Relaxed structures: Pnma SrY2O4(001) on P41212 SiO2(001)

2 cells of SrY2O4(001) on 3 of SiO2(001), with [010] along [110]; the film is strained by +4.8% and +2.9% in the plane and −2.4% along its normal. The learned potential PET-MAD placed the film on the substrate, for up to three pairs of terminations. DFT then relaxed up to 6 Å on each side of the interface, with the rest of the substrate held and the rest of the film rigid, and the same atoms of each slab alone.

The interface (130 O, 33 Si, 16 Sr and 32 Y atoms), relaxed in r2SCAN+rVV10:
211
Lattice="4.9536 4.9536 0 -9.9073 4.9536 0 0 0 56" pbc="T T F"
O -0.788 1.311 7.481
O -5.742 6.264 7.481
O -0.788 6.264 7.481
Si 0.475 0.944 8.226
Si -4.478 5.897 8.226
Si 0.475 5.897 8.226
O -8.805 4.433 8.393
O -3.851 4.433 8.393
O 1.103 4.433 8.393
O -3.611 1.916 9.162
O 1.343 1.916 9.162
O -3.611 6.87 9.162
Si -3.424 3.457 9.612
Si 1.529 3.457 9.612
Si -3.424 8.41 9.612
O -6.844 3.669 10.049
O -1.89 3.669 10.049
O 3.064 3.669 10.049
O -4.367 3.775 10.891
O 0.586 3.775 10.891
O -4.367 8.728 10.891
Si -5.907 3.99 11.324
Si -0.953 3.99 11.324
Si -5.907 8.944 11.324
O -6.117 5.529 11.762
O -1.163 5.53 11.762
O 3.791 5.529 11.762
O -1.302 3.046 12.582
O -6.256 7.999 12.582
O -1.302 7.999 12.582
Si -1.513 1.512 13.032
Si -6.466 6.466 13.032
Si -1.513 6.466 13.032
O -7.999 6.256 13.482
O -3.046 6.256 13.482
O 1.908 6.256 13.482
O -0.569 1.174 14.296
O -5.523 6.128 14.296
O -0.569 6.128 14.296
Si 0.964 0.964 14.746
Si -3.989 5.918 14.746
Si 0.964 5.918 14.746
O -8.733 4.385 15.196
O -3.779 4.385 15.196
O 1.174 4.385 15.196
O -3.651 1.908 16.01
O 1.302 1.908 16.01
O -3.651 6.862 16.01
Si -3.441 3.441 16.46
Si 1.512 3.441 16.46
Si -3.441 8.395 16.46
O -6.862 3.651 16.91
O -1.908 3.651 16.91
O 3.046 3.651 16.91
O -4.385 3.779 17.724
O 0.569 3.779 17.724
O -4.385 8.733 17.724
Si -5.918 3.989 18.174
Si -0.964 3.989 18.174
Si 3.989 3.989 18.174
O -6.128 5.523 18.623
O -1.174 5.523 18.623
O 3.779 5.523 18.623
O -1.302 3.046 19.437
O -6.256 7.999 19.437
O -1.302 7.999 19.437
Si -1.513 1.512 19.887
Si -6.466 6.466 19.887
Si -1.513 6.466 19.887
O -8.018 6.208 20.228
O -3.043 6.24 20.372
O 1.922 6.307 20.403
O -0.56 6.007 21.11
O -0.526 1.257 21.157
O -5.558 6.16 21.163
Si -8.887 5.946 21.559
Si -4.034 5.913 21.61
Si 0.959 5.887 21.632
O -8.78 4.396 22.008
O -3.956 4.372 22.069
O 1.403 4.411 22.105
O 1.646 1.93 22.726
O 1.045 6.828 22.943
O -3.715 6.857 22.871
Si -3.411 8.391 23.238
Si -3.618 3.417 23.318
Si 1.683 3.417 23.353
O -2.013 3.515 23.521
O -6.794 3.538 23.566
O -0.744 1.172 24.173
O 3.002 3.82 24.203
O 0.461 3.531 24.409
Si -0.971 2.761 24.503
O -4.273 8.826 24.554
O -4.471 3.786 24.669
Si -6.106 4.207 24.887
Si 4.239 4.649 24.86
O -6.487 5.709 25.155
O -1.497 2.907 25.98
O -6.576 3.428 26.261
O 4.22 4.752 26.495
O -4.251 6.201 26.623
Sr -2.779 4.522 27.181
Y -6.224 5.723 27.385
Sr -0.086 6.88 27.353
Y -3.636 7.988 27.413
Y -0.249 2.031 27.581
O 1.926 2.189 27.571
Y 2.252 4.322 27.723
O 0.01 4.358 27.93
O -2.665 1.641 28.015
O -4.811 4.101 28.626
O -2.235 6.616 28.611
O -7.872 4.599 29.007
O -5.311 7.29 29.006
O -0.308 2.011 29.751
O 2.29 4.41 29.847
Y -6.411 3.267 30.134
Y -3.936 5.738 30.103
Y -2.603 1.869 30.197
Y -0.138 4.355 30.205
Sr -7.589 6.832 30.363
Sr -5.072 9.297 30.55
O -2.358 4.137 30.818
O 0.118 6.583 30.837
O -5.619 4.971 31.309
O -3.138 7.39 31.34
O -1.903 1.197 32.142
O 0.574 3.673 32.142
O -8.546 5.375 32.654
O -6.069 7.851 32.654
Sr -3.889 3.184 32.941
Sr -1.413 5.66 32.941
Y -6.316 5.609 33.324
Y -3.839 8.086 33.324
Y -0.223 1.997 33.351
Y 2.254 4.474 33.351
O -6.434 3.26 33.731
O -3.957 5.737 33.731
O -1.712 3.481 34.374
O 0.764 5.958 34.374
O 1.355 2.907 34.906
O 3.831 5.384 34.906
O -6.307 5.603 35.553
O -3.83 8.079 35.553
Y -2.612 1.913 35.931
Y -0.135 4.389 35.931
Y -6.427 3.255 35.959
Y -3.95 5.731 35.959
Sr -8.853 5.684 36.341
Sr -6.376 8.161 36.341
O -4.194 3.488 36.633
O -1.717 5.965 36.633
O -0.924 2.706 37.134
O 1.552 5.183 37.134
O -7.117 3.946 37.948
O -4.641 6.422 37.948
O 1.997 2.249 38.452
O 4.474 4.726 38.452
Sr -2.658 4.447 38.742
Sr -0.181 6.924 38.742
Y -0.236 2.016 39.124
Y 2.241 4.492 39.124
Y -6.328 5.628 39.152
Y -3.851 8.104 39.152
O -2.592 1.887 39.53
O -0.115 4.364 39.53
O -4.836 4.145 40.177
O -2.359 6.622 40.177
O -7.903 4.719 40.709
O -5.426 7.196 40.709
O -0.244 2.022 41.353
O 2.233 4.499 41.353
Y -6.415 3.236 41.733
Y -3.938 5.713 41.733
Y -2.601 1.893 41.76
Y -0.124 4.37 41.76
Sr -7.604 6.899 42.144
Sr -5.127 9.376 42.144
O -2.355 4.136 42.433
O 0.121 6.613 42.433
O -5.621 4.914 42.939
O -3.144 7.391 42.939
O -1.903 1.197 43.745
O 0.574 3.673 43.745
O -8.508 5.325 44.242
O -6.032 7.802 44.242
Sr -3.807 3.106 44.666
Sr -1.33 5.583 44.666
Y -0.225 1.996 44.914
Y 2.252 4.473 44.914
Y -6.311 5.604 44.928
Y -3.834 8.081 44.928
O -6.449 3.266 45.336
O -3.972 5.743 45.336
O -1.631 3.403 45.913
O 0.846 5.88 45.913
O 1.453 2.795 46.403
O 3.93 5.272 46.403
O -6.273 5.569 47.34
O -3.797 8.046 47.34
Y -3.828 5.604 47.449
Y -1.351 8.081 47.449
Y -2.517 1.815 47.619
Y -0.04 4.292 47.619
O -4.156 3.454 47.721
O -1.679 5.93 47.721
Sr -8.939 5.757 47.776
Sr -6.462 8.233 47.776
O -0.635 2.408 48.532
O 1.842 4.884 48.532

The strained slab of Pnma SrY2O4(001) alone (64 O, 16 Sr and 32 Y atoms), relaxed in r2SCAN+rVV10:
112
Lattice="4.9536 4.9536 0 -9.9073 4.9536 0 0 0 35.84" pbc="T T F"
O -6.835 3.652 6.956
O -4.358 6.129 6.956
O 2.038 2.207 7.747
Sr -2.758 4.528 7.715
O 4.515 4.684 7.743
Sr -0.281 7.005 7.715
Y -6.234 5.528 7.887
Y -3.758 8.005 7.887
Y -0.115 1.883 7.998
Y 2.362 4.36 7.998
O -2.552 1.845 8.108
O -0.075 4.322 8.107
O -4.752 4.046 9.068
O -2.275 6.522 9.069
O -7.819 4.634 9.581
O -5.341 7.112 9.581
O -0.247 2.014 10.108
O 2.231 4.491 10.108
Y -2.589 1.881 10.514
Y -0.113 4.358 10.515
Y -6.408 3.223 10.579
Y -3.931 5.7 10.579
Sr -7.555 6.846 10.814
Sr -5.078 9.323 10.818
O -2.307 4.075 11.161
O 0.17 6.552 11.161
O -5.536 4.829 11.786
O -3.059 7.306 11.786
O -1.91 1.196 12.497
O 0.567 3.673 12.497
O -8.554 5.374 13.009
O -6.077 7.851 13.009
Sr -3.897 3.184 13.296
Sr -1.42 5.66 13.296
Y -0.23 1.997 13.706
Y 2.247 4.474 13.706
Y -6.323 5.609 13.678
Y -3.846 8.086 13.678
O -6.441 3.26 14.086
O -3.964 5.737 14.086
O -1.72 3.481 14.729
O 0.757 5.957 14.729
O 1.347 2.907 15.261
O 3.824 5.384 15.261
O -6.314 5.602 15.908
O -3.837 8.079 15.908
Y -2.62 1.912 16.286
Y -6.434 3.255 16.314
Y -0.143 4.389 16.286
Y -3.957 5.731 16.314
Sr -8.86 5.684 16.696
Sr -6.384 8.161 16.696
O -4.201 3.488 16.987
O -1.724 5.965 16.987
O -0.932 2.706 17.489
O 1.545 5.183 17.489
O -7.125 3.945 18.303
O -4.648 6.422 18.303
O 1.99 2.249 18.806
O 4.467 4.726 18.806
Sr -2.666 4.447 19.098
Sr -0.189 6.924 19.098
Y -0.244 2.016 19.479
Y 2.233 4.492 19.479
Y -6.335 5.628 19.507
Y -3.858 8.104 19.507
O -2.599 1.887 19.885
O -0.122 4.364 19.885
O -4.843 4.145 20.532
O -2.367 6.622 20.532
O -7.91 4.719 21.064
O -5.433 7.196 21.064
O -0.251 2.022 21.708
O 2.226 4.499 21.708
Y -2.608 1.893 22.115
Y -6.422 3.236 22.087
Y -0.131 4.37 22.115
Y -3.945 5.713 22.087
Sr -7.611 6.899 22.498
Sr -5.135 9.376 22.498
O -2.363 4.136 22.788
O 0.114 6.613 22.788
O -5.628 4.914 23.294
O -3.151 7.391 23.294
O -1.91 1.196 24.1
O 0.567 3.673 24.1
O -8.516 5.325 24.597
O -6.039 7.802 24.597
Sr -3.814 3.106 25.021
Sr -1.337 5.583 25.021
Y -0.232 1.996 25.269
Y 2.245 4.473 25.269
Y -6.318 5.604 25.283
Y -3.841 8.081 25.283
O -6.456 3.266 25.691
O -3.979 5.743 25.691
O -1.638 3.403 26.268
O 0.839 5.88 26.268
O 1.446 2.795 26.758
O 3.922 5.271 26.758
O -6.281 5.569 27.695
O -3.804 8.046 27.695
Y -3.836 5.604 27.804
Y -1.359 8.081 27.804
Y -2.525 1.815 27.974
Y -0.048 4.291 27.974
O -4.163 3.453 28.076
Sr -8.946 5.756 28.131
O -1.687 5.93 28.076
Sr -6.47 8.233 28.131
O -0.642 2.407 28.887
O 1.835 4.884 28.887

The interface (130 O, 33 Si, 16 Sr and 32 Y atoms), relaxed in r2SCAN+rVV10:
211
Lattice="4.9536 4.9536 0 -9.9073 4.9536 0 0 0 56" pbc="T T F"
O -1.911 1.301 7.072
O -6.864 6.255 7.072
O -1.911 6.255 7.072
Si -8.001 5.896 7.998
Si -3.047 5.896 7.998
Si 1.907 5.896 7.998
O -8.646 4.457 8.298
O -3.693 4.457 8.298
O 1.261 4.457 8.298
O -3.732 1.936 9.069
O 1.221 1.936 9.069
O -3.732 6.889 9.069
Si -3.45 3.454 9.545
Si 1.504 3.454 9.545
Si -3.45 8.407 9.545
O -6.868 3.633 10.017
O -1.915 3.633 10.017
O 3.039 3.633 10.017
O -4.394 3.786 10.805
O 0.56 3.786 10.805
O -4.394 8.74 10.805
Si -5.921 3.989 11.272
Si -0.968 3.989 11.272
Si 3.986 3.989 11.272
O -6.139 5.525 11.716
O -1.185 5.525 11.716
O 3.769 5.525 11.716
O -1.302 3.046 12.537
O -6.256 7.999 12.537
O -1.302 7.999 12.537
Si -1.513 1.512 12.987
Si -6.466 6.466 12.987
Si -1.513 6.466 12.987
O -7.999 6.256 13.437
O -3.046 6.256 13.437
O 1.908 6.256 13.437
O -0.569 1.174 14.251
O -5.523 6.128 14.251
O -0.569 6.128 14.251
Si 0.964 0.964 14.701
Si -3.989 5.918 14.701
Si 0.964 5.918 14.701
O -8.733 4.385 15.15
O -3.779 4.385 15.15
O 1.174 4.385 15.15
O -3.651 1.908 15.964
O 1.302 1.908 15.964
O -3.651 6.862 15.964
Si -3.441 3.441 16.414
Si 1.512 3.441 16.414
Si -3.441 8.395 16.414
O -6.862 3.651 16.864
O -1.908 3.651 16.864
O 3.046 3.651 16.864
O -4.385 3.779 17.678
O 0.569 3.779 17.678
O -4.385 8.733 17.678
Si -5.918 3.989 18.128
Si -0.964 3.989 18.128
Si 3.989 3.989 18.128
O -6.128 5.523 18.578
O -1.174 5.523 18.578
O 3.779 5.523 18.578
O -1.302 3.046 19.392
O -6.256 7.999 19.392
O -1.302 7.999 19.392
Si -1.513 1.512 19.842
Si -6.466 6.466 19.842
Si -1.513 6.466 19.842
O 1.867 6.381 20.13
O -8.011 6.261 20.302
O -3.007 6.179 20.416
O -0.6 1.061 21.1
O -5.545 6.103 21.094
O -0.53 6.186 21.114
Si 1.036 5.976 21.439
Si 0.953 0.957 21.56
Si -4.047 5.866 21.629
O 1.359 4.398 21.653
O -8.603 4.437 22.125
O -3.994 4.354 22.179
O -3.385 1.89 22.7
O 1.136 2.004 22.781
O -3.851 6.874 22.873
Si 1.487 3.555 23.017
Si -3.454 3.381 23.365
Si -3.476 8.353 23.354
O 3.062 3.562 23.489
O -2.028 3.995 23.799
O -1.989 8.301 23.936
O 0.582 4.283 24.096
O -4.494 8.871 24.548
O -4.446 3.241 24.645
Si 3.858 4.195 24.71
Si -0.847 4.429 24.856
Si -1.007 7.733 25.106
O -0.997 6.066 25.224
O 3.174 5.055 25.766
O -0.87 3.501 26.123
O -6.281 3.429 26.535
O -3.967 6.335 26.887
O -7.365 7.247 27.637
Sr -2.299 4.663 27.688
Sr 0.444 6.888 27.823
Y 0.28 2.14 27.86
O -4.773 9.78 27.948
Y 2.943 4.453 28.036
Y -5.729 5.71 27.954
Y -3.306 8.087 27.962
O -2.071 1.899 28.331
O 0.594 4.504 28.342
O -4.311 4.159 29.001
O -1.789 6.67 29.037
O -7.204 4.684 29.478
O -4.824 7.16 29.509
O 0.311 2.136 30.083
O 2.852 4.517 30.226
Y -2.001 1.949 30.563
Y -5.846 3.294 30.576
Y 0.477 4.418 30.561
Y -3.366 5.762 30.611
Sr -4.541 9.476 30.781
Sr -7.035 6.963 30.883
O -1.78 4.183 31.213
O 0.717 6.655 31.176
O -4.992 4.918 31.791
O -2.528 7.394 31.783
O -1.327 1.254 32.537
O 1.15 3.731 32.537
O -7.971 5.432 33.049
O -5.494 7.909 33.049
Sr -3.314 3.241 33.336
Sr -0.837 5.718 33.336
Y 0.353 2.055 33.746
Y 2.83 4.532 33.746
Y -5.74 5.667 33.718
Y -3.263 8.144 33.718
O -5.858 3.318 34.126
O -3.381 5.795 34.126
O -1.137 3.538 34.769
O 1.34 6.015 34.769
O -0.547 0.488 35.301
O 1.93 2.965 35.301
O -5.731 5.66 35.948
O -3.254 8.137 35.948
Y -2.036 1.97 36.326
Y 0.44 4.447 36.326
Y -5.851 3.312 36.354
Y -3.374 5.789 36.354
Sr -8.277 5.742 36.736
Sr -5.801 8.219 36.736
O -3.618 3.546 37.027
O -1.141 6.022 37.027
O -0.349 2.764 37.529
O 2.128 5.24 37.529
O -6.542 4.003 38.343
O -4.065 6.48 38.343
O -7.334 7.26 38.846
O -4.858 9.737 38.846
Sr -2.082 4.505 39.137
Sr 0.394 6.981 39.137
Y 0.339 2.073 39.519
Y 2.816 4.55 39.519
Y -5.752 5.685 39.547
Y -3.275 8.162 39.547
O -2.016 1.945 39.925
O 0.461 4.422 39.925
O -4.261 4.203 40.572
O -1.784 6.68 40.572
O -7.327 4.777 41.103
O -4.85 7.254 41.103
O 0.332 2.08 41.748
O 2.809 4.556 41.748
Y -5.839 3.294 42.127
Y -3.362 5.77 42.127
Y -2.025 1.951 42.155
Y 0.452 4.427 42.155
Sr -7.028 6.956 42.538
Sr -4.552 9.433 42.538
O -1.78 4.194 42.828
O 0.697 6.67 42.828
O -5.045 4.972 43.334
O -2.568 7.449 43.334
O -1.327 1.254 44.14
O 1.15 3.731 44.14
O -7.933 5.383 44.637
O -5.456 7.86 44.637
Sr -3.231 3.163 45.061
Sr -0.754 5.64 45.061
Y 0.351 2.054 45.309
Y 2.828 4.53 45.309
Y -5.735 5.661 45.323
Y -3.258 8.138 45.323
O -5.873 3.324 45.731
O -3.396 5.801 45.731
O -1.055 3.461 46.308
O 1.422 5.937 46.308
O -0.448 0.376 46.798
O 2.029 2.852 46.798
O -5.698 5.627 47.735
O -3.221 8.104 47.735
Y -5.729 3.185 47.844
Y -3.253 5.662 47.844
Y -1.942 1.872 48.014
Y 0.535 4.349 48.014
O -3.58 3.511 48.116
O -1.104 5.988 48.116
Sr -8.363 5.814 48.171
Sr -5.887 8.291 48.171
O -0.059 2.465 48.927
O 2.418 4.942 48.927
